Relaxed point defects in Na2Si2Se5 (Cmcm)

Each is one defect in a periodic cell, named by the atoms that it adds and removes. Nearby atoms may have rearranged, and its site needn't be the most stable one. Unless it was free, the lattice is the bulk crystal's, which may come from another functional.

One Se vacancy (Na16Se39Si16, charge +2), loosely relaxed in r2SCAN+rVV10:
71
Lattice="0 -13.0709 0 13.3429 0 0 6.6715 -6.5355 10.8527" pbc="T T T"
Na 4.717 -6.455 0.087
Na 8.619 -6.461 0.092
Se 4.754 -11.152 0.828
Se 8.582 -11.156 0.823
Se 11.364 -4.685 0.847
Se 6.67 -4.312 0.848
Se 13.348 -11.139 0.909
Si 6.671 -9.86 0.905
Se 1.971 -4.687 0.853
Se 6.67 -13.82 2.702
Se 2.999 -13.734 2.714
Se 10.342 -13.742 2.708
Si 4.82 -12.478 2.71
Si 8.524 -12.483 2.706
Na 2.327 -10.005 2.71
Na 11.011 -10.001 2.711
Se 6.674 -8.507 2.718
Se 13.342 -7.434 2.73
Se 3.66 -7.22 2.718
Se 9.682 -7.212 2.719
Si 1.793 -6.067 2.711
Si 11.552 -6.062 2.708
Na 8.729 -3.15 2.718
Na 4.608 -3.148 2.723
Se 13.335 -11.135 4.523
Si 6.674 -9.869 4.526
Se 11.382 -4.643 4.539
Se 15.318 -4.648 4.545
Se 4.762 -11.161 4.599
Se 8.588 -11.16 4.592
Se 6.668 -4.316 4.585
Na 4.725 -6.468 5.342
Na 8.619 -6.458 5.348
Na 11.303 -13.179 5.475
Na 15.368 -13.177 5.476
Si 13.348 -4.207 5.56
Se 11.438 -8.431 6.085
Se 15.243 -8.44 6.077
Si 13.338 -9.746 6.234
Se 6.672 -8.554 6.295
Si 6.667 -16.14 6.415
Se 4.806 -14.784 6.413
Se 8.52 -14.777 6.405
Se 13.338 -15.299 6.473
Se 13.351 -5.603 7.766
Na 9.05 -9.603 7.904
Na 17.641 -9.615 7.896
Si 11.487 -7.06 7.912
Si 15.209 -7.069 7.906
Se 9.681 -5.826 8.017
Se 17.017 -5.838 8.009
Se 13.337 -11.022 8.106
Se 6.673 -17.56 8.185
Se 10.332 -12.372 8.263
Se 16.341 -12.378 8.271
Na 10.977 -16.148 8.391
Na 15.708 -16.149 8.394
Si 8.528 -13.608 8.372
Si 18.149 -13.609 8.377
Se 6.667 -12.141 8.5
Se 6.681 -8.769 9.82
Si 13.347 -9.598 9.873
Se 11.503 -8.22 9.883
Se 15.203 -8.233 9.876
Se 13.343 -15.066 10
Si 6.674 -16.282 10.054
Se 8.576 -14.968 10.205
Se 18.114 -14.972 10.209
Si 6.67 -10.763 10.702
Na 17.99 -6.651 10.804
Na 8.711 -6.646 10.801

One Se vacancy (Na16Se39Si16, charge -2), loosely relaxed in r2SCAN+rVV10:
71
Lattice="0 -13.0709 0 13.3429 0 0 6.6715 -6.5355 10.8527" pbc="T T T"
Na 4.581 -6.579 0.016
Na 8.754 -6.587 0.038
Na 11.378 -13.067 0.054
Na 1.989 -13.049 0.068
Se 1.983 -4.723 0.619
Se 11.381 -4.701 0.618
Se 4.743 -11.162 0.876
Se 8.575 -11.177 0.859
Se 13.342 -10.993 0.944
Si 6.665 -9.877 0.929
Se 6.67 -4.565 0.914
Si 13.362 -3.417 1.207
Si 1.852 -5.808 2.628
Si 11.51 -5.77 2.634
Na 9.066 -3.452 2.624
Na 4.281 -3.415 2.622
Se 10.333 -13.737 2.732
Si 8.503 -12.499 2.74
Na 2.205 -9.769 2.736
Se 6.662 -13.859 2.752
Se 2.98 -13.701 2.765
Si 4.83 -12.486 2.754
Na 11.137 -9.708 2.755
Se 6.681 -8.528 2.772
Se 3.609 -7.172 2.768
Se 13.338 -7.158 2.753
Se 9.726 -7.101 2.799
Si 13.395 -2.676 3.862
Se 15.233 -4.259 4.303
Se 11.521 -4.211 4.301
Se 13.323 -10.995 4.511
Se 6.643 -4.557 4.541
Se 4.762 -11.178 4.649
Se 8.599 -11.185 4.63
Si 6.681 -9.901 4.592
Na 11.46 -13.163 5.43
Na 4.599 -6.554 5.439
Na 15.235 -13.119 5.467
Na 8.704 -6.53 5.468
Se 8.564 -15.063 6.24
Si 6.648 -16.332 6.327
Se 4.733 -15.054 6.267
Se 13.371 -15.067 6.31
Si 13.321 -9.751 6.335
Se 11.408 -8.479 6.303
Se 15.228 -8.477 6.283
Se 6.678 -8.627 6.41
Na 11.272 -16.35 7.775
Na 15.45 -16.328 7.82
Si 8.489 -13.723 8.111
Si 18.19 -13.707 8.133
Se 10.293 -12.475 8.082
Se 6.674 -12.353 8.062
Se 16.393 -12.449 8.127
Se 13.333 -11.143 8.143
Se 6.657 -17.673 8.176
Si 11.524 -7.183 8.191
Si 15.146 -7.191 8.18
Se 9.726 -5.919 8.19
Se 16.955 -5.941 8.175
Se 13.338 -5.816 8.207
Na 8.77 -9.814 8.473
Na 17.936 -9.796 8.507
Si 6.674 -16.273 9.979
Se 13.34 -15.161 9.958
Se 8.587 -15.009 10.014
Se 18.114 -14.995 10.037
Si 13.341 -9.802 9.983
Se 11.436 -8.505 10.074
Se 15.249 -8.51 10.061
Se 6.701 -8.511 10.238

One Se vacancy (Na16Se39Si16, charge +1, atomic moments summing to 0.5 μB), loosely relaxed in r2SCAN+rVV10:
71
Lattice="0 -13.0709 0 13.3429 0 0 6.6715 -6.5355 10.8527" pbc="T T T"
Na 2.024 -0.17 0.035
Na 11.323 -0.166 0.025
Na 4.686 -6.61 0.072
Na 8.651 -6.62 0.091
Se 1.982 -4.819 0.661
Se 11.342 -4.831 0.65
Se 4.756 -11.2 0.827
Se 8.583 -11.206 0.822
Se 13.346 -11.154 0.89
Si 6.672 -9.911 0.867
Se 6.675 -4.542 0.888
Se 6.68 -8.483 2.624
Na 8.703 -3.152 2.627
Na 4.643 -3.143 2.617
Si 8.524 -12.449 2.749
Na 2.271 -9.897 2.699
Na 11.07 -9.886 2.702
Si 1.827 -5.897 2.717
Si 11.529 -5.886 2.717
Se 6.671 -13.789 2.827
Se 3.013 -13.717 2.782
Se 10.33 -13.721 2.774
Si 4.82 -12.447 2.752
Se 3.615 -7.18 2.762
Se 9.734 -7.16 2.784
Se 13.345 -7.209 3.006
Se 15.399 -4.162 4.202
Se 11.346 -4.132 4.179
Se 13.335 -11.026 4.52
Si 6.674 -9.783 4.481
Se 6.668 -4.34 4.545
Se 4.757 -11.07 4.599
Se 8.596 -11.069 4.594
Si 13.363 -4.061 5.345
Na 4.587 -6.344 5.392
Na 8.748 -6.338 5.411
Na 11.364 -13.132 5.481
Na 15.319 -13.122 5.482
Se 6.668 -8.44 6.223
Si 13.336 -9.722 6.304
Se 11.444 -8.404 6.26
Se 15.226 -8.405 6.251
Si 6.665 -16.171 6.373
Se 13.353 -15.179 6.407
Se 4.795 -14.826 6.367
Se 8.525 -14.816 6.357
Na 9.02 -9.585 7.862
Na 17.655 -9.591 7.86
Se 6.67 -17.614 8.126
Se 13.34 -11.103 8.109
Na 11.047 -16.23 8.19
Na 15.64 -16.231 8.194
Se 10.331 -12.405 8.23
Se 16.34 -12.414 8.246
Si 11.534 -7.143 8.183
Si 15.146 -7.143 8.175
Se 9.707 -5.918 8.19
Se 16.977 -5.924 8.172
Se 13.34 -5.751 8.246
Si 18.142 -13.652 8.328
Si 8.534 -13.649 8.323
Se 6.666 -12.195 8.386
Se 6.673 -8.809 9.764
Se 13.343 -15.164 9.927
Si 6.673 -16.338 10.001
Si 13.348 -9.771 9.956
Se 11.44 -8.489 10.044
Se 15.257 -8.488 10.035
Se 8.567 -15.019 10.153
Se 18.122 -15.022 10.159
Si 6.664 -10.83 10.593

One Se vacancy (Na16Se39Si16, charge -1, atomic moments summing to 0.5 μB), relaxed in r2SCAN+rVV10:
71
Lattice="0 -13.0709 0 13.3429 0 0 6.6715 -6.5355 10.8527" pbc="T T T"
Na 8.712 -6.603 0.011
Na 2.033 -12.975 0.064
Na 11.324 -12.99 0.056
Se 1.936 -4.637 0.74
Se 11.427 -4.618 0.736
Se 8.579 -11.208 0.845
Se 4.746 -11.194 0.856
Se 13.342 -10.977 0.947
Si 6.669 -9.913 0.895
Se 6.663 -4.568 0.894
Si 13.36 -3.363 1.278
Se 6.663 -13.878 2.746
Se 10.333 -13.771 2.726
Si 4.829 -12.512 2.741
Si 8.508 -12.525 2.73
Na 2.23 -9.8 2.732
Na 11.107 -9.76 2.732
Se 6.682 -8.553 2.734
Se 3.63 -7.185 2.742
Se 13.34 -7.227 2.738
Si 1.847 -5.877 2.662
Si 11.513 -5.849 2.663
Na 9.001 -3.45 2.665
Na 4.328 -3.421 2.661
Se 2.988 -13.737 2.75
Se 9.71 -7.132 2.763
Si 13.375 -2.943 3.896
Se 15.229 -4.364 4.378
Se 11.5 -4.333 4.376
Se 13.324 -10.971 4.499
Se 4.761 -11.188 4.626
Se 8.596 -11.196 4.611
Si 6.68 -9.912 4.572
Se 6.647 -4.547 4.552
Na 11.371 -13.04 5.411
Na 15.32 -12.996 5.45
Na 4.629 -6.575 5.446
Na 8.694 -6.547 5.463
Se 13.365 -15 6.075
Se 8.57 -15.046 6.248
Si 6.652 -16.318 6.339
Se 4.737 -15.038 6.27
Si 13.325 -9.726 6.321
Se 11.415 -8.453 6.285
Se 15.23 -8.448 6.269
Se 6.68 -8.629 6.386
Na 11.278 -16.338 7.742
Na 15.433 -16.334 7.764
Si 8.485 -13.713 8.126
Si 18.198 -13.697 8.142
Se 10.29 -12.461 8.111
Se 16.403 -12.429 8.15
Se 6.676 -12.333 8.072
Se 13.335 -11.126 8.124
Se 6.658 -17.654 8.188
Si 11.524 -7.17 8.183
Si 15.148 -7.181 8.177
Se 9.724 -5.907 8.175
Se 16.957 -5.93 8.163
Se 13.339 -5.801 8.226
Na 8.787 -9.78 8.467
Na 17.934 -9.77 8.495
Se 13.345 -15.18 9.931
Si 6.673 -16.25 9.988
Se 8.588 -14.988 10.031
Se 18.114 -14.971 10.05
Si 13.339 -9.791 9.969
Se 11.43 -8.499 10.063
Se 15.253 -8.506 10.057
Se 6.697 -8.448 10.372
Na 11.295 -13.147 10.844

One Si vacancy (Na16Se40Si15, charge -4), loosely relaxed in r2SCAN+rVV10:
71
Lattice="0 -13.0709 0 13.3429 0 0 6.6715 -6.5355 10.8527" pbc="T T T"
Na 11.265 -12.892 0.02
Na 2.072 -12.91 0.06
Se 1.891 -4.438 0.699
Se 11.412 -4.435 0.719
Se 8.549 -11.111 0.84
Se 4.754 -11.108 0.859
Si 6.655 -9.835 0.947
Si 13.326 -3.153 0.857
Se 13.347 -10.957 1.01
Se 6.695 -4.258 1.135
Se 13.341 -7.172 2.447
Se 3.651 -7.028 2.501
Se 9.693 -7.047 2.536
Si 1.83 -5.814 2.534
Si 11.505 -5.819 2.547
Se 3.105 -13.771 2.725
Se 6.674 -13.809 2.693
Se 10.252 -13.736 2.712
Si 4.856 -12.461 2.717
Si 8.484 -12.448 2.71
Se 13.339 -1.843 2.719
Se 6.664 -8.482 2.786
Na 4.49 -3.338 2.82
Na 8.873 -3.306 2.836
Na 15.299 -9.554 3.484
Na 11.453 -9.54 3.542
Se 13.376 -11.397 4.225
Se 11.439 -4.587 4.485
Se 15.254 -4.583 4.47
Si 13.344 -3.29 4.483
Se 4.764 -11.165 4.613
Se 8.585 -11.152 4.603
Si 6.67 -9.881 4.593
Se 6.665 -4.75 4.569
Na 11.5 -12.869 5.469
Na 15.233 -12.902 5.456
Na 4.432 -6.777 5.531
Na 8.897 -6.785 5.554
Se 4.772 -15.16 6.225
Se 8.547 -15.154 6.208
Si 6.663 -16.475 6.309
Se 10.964 -8.738 6.307
Se 15.688 -8.716 6.281
Se 13.346 -15.196 6.358
Se 6.661 -8.633 6.404
Se 13.33 -6.039 7.729
Si 11.437 -7.334 7.944
Si 15.237 -7.317 7.925
Se 6.668 -12.408 8.012
Si 8.479 -13.785 8.064
Si 18.203 -13.787 8.075
Se 16.393 -12.551 8.074
Se 10.282 -12.542 8.059
Se 6.668 -17.739 8.177
Na 11.189 -16.35 8.213
Na 15.497 -16.302 8.232
Na 9.019 -9.766 8.2
Na 17.621 -9.756 8.195
Se 9.806 -5.816 8.208
Se 16.856 -5.786 8.177
Se 13.343 -11.327 8.349
Si 13.354 -9.843 9.924
Se 6.659 -8.374 9.94
Si 6.675 -16.354 9.979
Se 13.324 -15.071 10.008
Se 8.573 -15.034 9.966
Se 18.131 -15.023 9.986
Se 11.479 -8.439 9.995
Se 15.225 -8.429 9.972
Na 11.597 -12.721 10.635
Na 15.107 -12.755 10.652

One Si vacancy (Na16Se40Si15, charge -3, atomic moments summing to 0.6 μB), relaxed in r2SCAN+rVV10:
71
Lattice="0 -13.0709 0 13.3429 0 0 6.6715 -6.5355 10.8527" pbc="T T T"
Se 1.888 -4.429 0.696
Se 11.416 -4.429 0.714
Se 8.552 -11.096 0.846
Si 13.326 -3.152 0.818
Se 4.74 -11.089 0.875
Si 6.651 -9.821 0.944
Se 13.354 -11.067 1.024
Se 6.694 -4.226 1.144
Se 13.344 -7.162 2.478
Se 3.68 -6.967 2.496
Se 9.669 -6.995 2.53
Si 1.828 -5.793 2.537
Si 11.51 -5.802 2.548
Se 6.675 -13.812 2.668
Se 3.069 -13.72 2.748
Se 10.286 -13.685 2.731
Si 4.861 -12.452 2.721
Si 8.479 -12.437 2.71
Se 13.338 -1.862 2.695
Se 6.663 -8.477 2.794
Na 4.492 -3.326 2.881
Na 8.881 -3.301 2.882
Na 2.213 -9.468 3.309
Na 11.223 -9.428 3.412
Se 13.398 -11.032 4.361
Se 11.443 -4.571 4.488
Se 15.252 -4.564 4.477
Si 13.344 -3.275 4.482
Se 4.778 -11.174 4.623
Se 8.577 -11.156 4.607
Si 6.672 -9.869 4.604
Se 6.662 -4.795 4.648
Na 15.261 -12.868 5.45
Na 11.477 -12.827 5.441
Na 4.445 -6.811 5.506
Na 8.891 -6.805 5.531
Se 15.666 -8.76 6.229
Se 4.766 -15.229 6.292
Se 8.543 -15.223 6.271
Se 13.342 -15.111 6.314
Se 10.97 -8.784 6.278
Si 6.658 -16.537 6.4
Se 6.663 -8.644 6.424
Se 13.331 -6.057 7.677
Si 11.444 -7.355 7.903
Si 15.227 -7.344 7.873
Se 6.668 -12.447 8.033
Si 8.474 -13.828 8.101
Si 18.208 -13.831 8.118
Se 10.285 -12.595 8.066
Se 16.394 -12.602 8.093
Se 9.815 -5.837 8.149
Se 16.854 -5.823 8.113
Na 11.19 -16.347 8.192
Na 15.465 -16.333 8.195
Na 9.035 -9.803 8.191
Na 17.599 -9.793 8.156
Se 6.667 -17.777 8.304
Se 13.339 -11.364 8.377
Si 13.355 -9.834 9.925
Se 6.655 -8.375 9.91
Se 15.231 -8.435 9.932
Se 13.317 -15.07 9.999
Se 8.578 -15.045 10.039
Se 11.481 -8.433 9.968
Si 6.679 -16.346 10.067
Se 18.127 -15.042 10.061
Na 11.602 -12.702 10.638
Na 15.084 -12.741 10.654
Na 8.802 -19.515 10.83
Na 17.878 -19.492 10.805

One interstitial Se atom (Na16Se41Si16, charge -2), loosely relaxed in r2SCAN+rVV10:
73
Lattice="0 -13.0709 0 13.3429 0 0 6.6715 -6.5355 10.8527" pbc="T T T"
Na 2.206 -13.069 0.03
Na 4.48 -6.435 0.016
Na 8.383 -6.609 0.267
Se 12.624 -7.069 0.597
Se 13.368 -11.187 0.736
Se 8.471 -11.02 0.731
Se 4.667 -11.03 0.885
Si 6.554 -9.739 0.864
Se 1.736 -4.575 0.971
Se 6.544 -4.481 0.978
Se 11.233 -4.041 0.98
Si 13.305 -3.102 0.988
Na 11.06 -9.408 1.676
Si 11.633 -5.913 2.432
Se 6.681 -13.696 2.648
Se 10.307 -13.545 2.618
Si 8.486 -12.325 2.627
Na 1.797 -9.485 2.559
Se 6.66 -8.42 2.73
Se 3.043 -13.59 2.785
Si 4.844 -12.354 2.753
Se 3.602 -7.052 2.764
Se 9.72 -7.004 2.774
Se 13.415 -1.694 2.771
Si 15.121 -5.823 2.931
Na 9.036 -3.193 2.908
Na 4.593 -3.164 3.048
Se 13.372 -7.1 3.595
Se 6.953 -4.742 4.337
Se 13.478 -11.169 4.515
Se 8.628 -11.045 4.526
Se 11.455 -4.397 4.498
Se 4.801 -11.035 4.631
Si 6.721 -9.789 4.564
Se 15.342 -4.263 4.591
Si 13.315 -3.125 4.559
Na 11.346 -13.048 5.339
Na 4.845 -6.527 5.394
Na 8.892 -6.547 5.496
Na 15.723 -13.028 5.747
Se 4.762 -15.235 5.793
Si 6.593 -16.403 6.021
Se 8.571 -15.121 6.073
Si 13.376 -9.913 6.315
Se 15.315 -8.677 6.328
Se 11.452 -8.631 6.294
Se 13.407 -14.96 6.403
Se 6.781 -8.56 6.397
Na 15.879 -16.557 7.398
Se 6.787 -4.838 7.793
Na 11.081 -16.268 7.879
Se 6.517 -12.571 7.889
Si 8.412 -13.833 7.955
Se 10.241 -12.593 8.066
Si 11.603 -7.23 8.115
Se 17.077 -6.155 8.119
Se 9.842 -5.924 8.143
Se 13.432 -5.874 8.062
Se 13.342 -11.243 8.174
Na 8.781 -10.02 8.206
Si 15.198 -7.297 8.15
Na 17.927 -9.767 8.387
Se 16.484 -12.38 8.769
Se 17.869 -15.68 9.355
Si 18.328 -13.423 9.403
Si 6.612 -16.633 9.652
Se 8.481 -15.257 9.751
Se 13.126 -14.999 9.933
Si 13.318 -9.84 9.98
Se 6.851 -8.479 9.957
Se 11.453 -8.508 10.009
Se 15.211 -8.532 10.074
Na 18.049 -6.65 10.82

One interstitial Se atom (Na16Se41Si16, charge -1, atomic moments summing to 0.6 μB), loosely relaxed in r2SCAN+rVV10:
73
Lattice="0 -13.0709 0 13.3429 0 0 6.6715 -6.5355 10.8527" pbc="T T T"
Na 11.38 -0.076 0.002
Na 2.149 -13.103 0.055
Na 8.522 -6.622 0.206
Se 12.371 -7.189 0.521
Se 13.338 -11.096 0.744
Se 8.534 -11.044 0.764
Se 4.716 -11.08 0.852
Si 6.606 -9.774 0.853
Se 1.651 -4.689 0.871
Si 13.272 -3.16 0.945
Se 6.608 -4.53 0.955
Se 11.198 -4.095 1.004
Na 11.102 -9.55 2.194
Si 11.573 -5.911 2.501
Na 2.019 -9.612 2.607
Se 6.695 -13.722 2.693
Se 10.325 -13.561 2.663
Si 8.501 -12.34 2.667
Se 6.652 -8.419 2.69
Se 3.599 -7.074 2.705
Se 13.438 -1.755 2.724
Se 3.077 -13.616 2.808
Si 4.873 -12.361 2.752
Se 9.666 -7.006 2.838
Si 1.76 -5.87 2.857
Na 9.017 -3.212 2.907
Na 4.541 -3.196 2.999
Se 13.35 -7.154 3.494
Se 6.838 -4.683 4.329
Se 13.451 -11.101 4.477
Se 8.623 -11.027 4.547
Si 6.71 -9.765 4.537
Se 11.465 -4.436 4.53
Se 15.346 -4.331 4.545
Si 13.332 -3.162 4.527
Se 4.797 -11.03 4.619
Na 11.404 -13.034 5.33
Na 4.73 -6.527 5.368
Na 8.828 -6.494 5.528
Na 15.651 -12.981 5.696
Se 4.703 -15.322 6.048
Si 6.628 -16.45 6.101
Se 8.533 -15.105 6.075
Si 13.375 -9.862 6.3
Se 11.451 -8.586 6.304
Se 15.303 -8.603 6.319
Se 13.411 -14.972 6.354
Se 6.747 -8.511 6.354
Na 15.545 -16.663 7.571
Na 11.095 -16.246 7.926
Se 6.618 -12.426 7.881
Se 6.821 -4.872 7.853
Si 8.452 -13.788 7.952
Se 10.299 -12.582 8.022
Se 13.36 -11.212 8.142
Se 17.073 -6.107 8.142
Se 13.418 -5.867 8.131
Na 8.819 -9.96 8.179
Si 15.204 -7.267 8.177
Si 11.592 -7.23 8.153
Se 9.834 -5.926 8.184
Na 17.854 -9.613 8.268
Se 16.5 -12.28 8.63
Se 18.009 -15.553 9.093
Si 18.35 -13.276 9.279
Si 6.702 -16.568 9.651
Se 8.538 -15.18 9.771
Se 13.236 -15.056 9.899
Se 6.794 -8.502 9.937
Si 13.347 -9.85 9.982
Se 11.467 -8.535 10.03
Se 15.231 -8.53 10.08
Na 11.246 -13.001 10.826

One interstitial Se atom (Na16Se41Si16, charge -3, atomic moments summing to 0.5 μB), loosely relaxed in r2SCAN+rVV10:
73
Lattice="0 -13.0709 0 13.3429 0 0 6.6715 -6.5355 10.8527" pbc="T T T"
Na 11.461 -0.204 0.089
Na 8.386 -6.483 0.221
Se 12.667 -6.982 0.473
Se 13.359 -11.127 0.742
Se 8.505 -11.009 0.783
Se 11.202 -3.806 0.766
Se 4.694 -10.978 0.878
Si 6.602 -9.705 0.893
Se 1.743 -4.555 1.049
Se 6.395 -4.502 0.97
Si 13.309 -3.062 0.988
Na 11.129 -9.233 1.645
Si 11.769 -5.788 2.369
Na 1.905 -9.513 2.623
Se 6.645 -13.689 2.652
Se 3.023 -13.552 2.74
Se 10.261 -13.582 2.681
Si 4.831 -12.328 2.732
Si 8.463 -12.333 2.669
Se 9.777 -6.834 2.679
Se 6.71 -8.397 2.767
Se 3.635 -7.038 2.781
Se 13.426 -1.716 2.838
Na 9.151 -3.411 2.931
Si 15.071 -5.918 2.952
Na 4.418 -3.269 3.004
Se 13.398 -7.287 3.555
Se 6.908 -4.797 4.331
Se 13.583 -11.194 4.553
Se 8.573 -11.076 4.584
Se 4.748 -10.996 4.604
Si 6.693 -9.783 4.589
Se 15.292 -4.374 4.639
Si 13.319 -3.139 4.637
Se 11.443 -4.329 4.694
Na 11.471 -13.088 5.317
Na 8.897 -6.625 5.408
Na 4.782 -6.522 5.471
Se 4.71 -15.294 5.74
Na 15.839 -13.066 5.742
Si 6.556 -16.437 5.991
Se 8.516 -15.144 6.006
Si 13.414 -9.918 6.332
Se 11.478 -8.65 6.255
Se 13.553 -14.929 6.449
Se 15.351 -8.685 6.423
Se 6.752 -8.57 6.433
Na 15.892 -16.616 7.398
Na 11.132 -16.323 7.633
Se 6.512 -12.573 7.788
Se 6.743 -4.835 7.795
Si 8.395 -13.855 7.88
Se 10.242 -12.638 7.994
Si 11.564 -7.243 8.072
Se 9.817 -5.921 8.056
Se 13.4 -5.891 8.098
Se 13.305 -11.243 8.192
Si 15.163 -7.319 8.243
Na 8.725 -10.111 8.264
Se 17.058 -6.199 8.262
Na 17.958 -9.716 8.599
Se 16.49 -12.339 8.696
Se 17.835 -15.65 9.332
Si 18.329 -13.39 9.338
Si 6.577 -16.601 9.641
Se 8.481 -15.269 9.678
Se 13.182 -14.979 9.958
Si 13.197 -9.84 9.991
Se 11.319 -8.53 9.956
Se 7.051 -8.39 10.002
Se 15.069 -8.529 10.166
Na 8.954 -19.463 10.845
Na 11.071 -13.046 10.835

One interstitial Si atom (Na16Se40Si17, charge +4), loosely relaxed in r2SCAN+rVV10:
73
Lattice="0 -13.0709 0 13.3429 0 0 6.6715 -6.5355 10.8527" pbc="T T T"
Na 8.488 -6.54 0.002
Se 1.76 -4.827 0.604
Se 11.59 -4.828 0.61
Si 13.348 -3.236 0.747
Se 4.746 -11.162 0.836
Se 8.595 -11.161 0.839
Si 6.671 -9.9 0.878
Se 6.668 -4.452 0.938
Se 13.343 -11.056 1.043
Se 13.346 -7.322 2.406
Se 3.658 -7.244 2.607
Se 9.686 -7.233 2.626
Se 13.349 -1.973 2.579
Se 6.669 -13.844 2.681
Se 3.029 -13.698 2.748
Se 10.309 -13.717 2.734
Si 4.858 -12.471 2.725
Si 8.486 -12.479 2.721
Se 6.673 -8.521 2.706
Si 1.912 -5.963 2.694
Si 11.44 -5.963 2.7
Na 4.675 -3.127 2.808
Na 8.652 -3.132 2.817
Na 2.421 -10.072 2.887
Na 10.915 -10.061 2.89
Si 13.355 -3.336 4.41
Se 13.337 -11.022 4.512
Si 6.677 -9.88 4.539
Se 11.433 -4.613 4.497
Se 15.282 -4.61 4.488
Se 4.79 -11.191 4.643
Se 8.563 -11.196 4.636
Se 6.662 -4.489 4.644
Na 11.35 -13.026 5.417
Na 15.339 -13.002 5.44
Na 4.677 -6.608 5.405
Na 8.671 -6.589 5.418
Se 13.354 -15.127 6.195
Se 11.455 -8.416 6.212
Se 15.226 -8.419 6.208
Se 8.58 -14.999 6.346
Si 13.34 -9.732 6.305
Se 6.68 -8.589 6.33
Si 6.66 -16.279 6.43
Se 4.736 -15.002 6.358
Na 11.365 -16.474 8.033
Na 15.338 -16.48 8.043
Na 9.1 -9.547 7.956
Na 17.596 -9.538 7.956
Si 8.578 -13.645 8.14
Si 18.101 -13.645 8.15
Se 13.342 -11.084 8.144
Si 11.528 -7.127 8.123
Si 15.161 -7.136 8.124
Se 9.706 -5.889 8.106
Se 16.989 -5.907 8.098
Se 10.333 -12.375 8.21
Se 16.355 -12.363 8.234
Se 13.348 -5.766 8.163
Se 6.667 -17.635 8.266
Se 6.67 -12.29 8.434
Se 6.676 -8.556 9.804
Se 13.347 -15.161 9.913
Si 13.344 -9.71 9.974
Se 11.421 -8.447 10.005
Se 15.267 -8.446 10.011
Si 6.669 -16.376 10.1
Se 8.427 -14.782 10.229
Se 18.257 -14.785 10.237
Si 6.672 -13.073 10.846
Na 11.527 -13.072 10.834
Na 8.791 -6.536 10.848
Na 17.905 -6.541 10.845

One interstitial Si atom (Na16Se40Si17, charge +3, atomic moments summing to 0.6 μB), relaxed in r2SCAN+rVV10:
73
Lattice="0 -13.0709 0 13.3429 0 0 6.6715 -6.5355 10.8527" pbc="T T T"
Na 8.514 -6.537 0.002
Se 1.811 -4.745 0.674
Se 11.532 -4.741 0.685
Se 4.752 -11.157 0.834
Se 8.591 -11.164 0.83
Si 13.347 -3.236 0.779
Si 6.674 -9.891 0.868
Se 6.666 -4.457 0.945
Se 13.343 -11.062 1.015
Se 13.347 -7.299 2.542
Se 3.658 -7.211 2.641
Se 13.349 -1.955 2.608
Se 6.67 -13.844 2.703
Se 3.03 -13.691 2.744
Se 10.307 -13.713 2.732
Si 4.86 -12.466 2.721
Si 8.486 -12.476 2.718
Se 6.679 -8.518 2.694
Se 9.691 -7.198 2.662
Si 1.898 -5.936 2.714
Si 11.458 -5.932 2.725
Na 4.632 -3.158 2.804
Na 8.704 -3.174 2.809
Na 2.394 -10.03 2.866
Na 10.941 -10.026 2.857
Si 13.358 -3.306 4.444
Se 13.334 -11.037 4.517
Si 6.681 -9.864 4.534
Se 11.443 -4.584 4.532
Se 15.282 -4.577 4.514
Se 4.79 -11.17 4.626
Se 8.569 -11.178 4.62
Se 6.66 -4.513 4.609
Na 11.344 -13.041 5.423
Na 15.349 -13.008 5.445
Na 4.671 -6.602 5.403
Na 8.676 -6.576 5.418
Se 13.358 -15.099 6.235
Se 11.45 -8.433 6.225
Se 15.227 -8.44 6.222
Se 4.734 -15.033 6.331
Se 8.573 -15.026 6.311
Si 13.336 -9.748 6.308
Se 6.684 -8.577 6.327
Si 6.658 -16.305 6.398
Na 15.38 -16.456 8.035
Na 11.313 -16.438 8.034
Na 9.076 -9.584 7.989
Na 17.623 -9.574 7.986
Si 8.558 -13.677 8.117
Si 18.117 -13.673 8.129
Si 11.529 -7.133 8.126
Si 15.158 -7.141 8.125
Se 9.707 -5.895 8.11
Se 16.988 -5.917 8.1
Se 13.347 -5.767 8.141
Se 6.668 -17.653 8.237
Se 10.326 -12.412 8.176
Se 16.359 -12.396 8.202
Se 13.337 -11.088 8.151
Se 6.669 -12.311 8.301
Se 6.674 -8.548 9.83
Se 13.348 -15.155 9.901
Si 13.341 -9.719 9.98
Se 15.262 -8.451 10.012
Se 11.426 -8.443 10.014
Si 6.669 -16.374 10.067
Se 8.483 -14.868 10.156
Se 18.205 -14.864 10.17
Si 6.672 -13.072 10.848
Na 11.498 -13.073 10.834
Na 8.751 -6.536 10.845
Na 17.935 -6.539 10.848
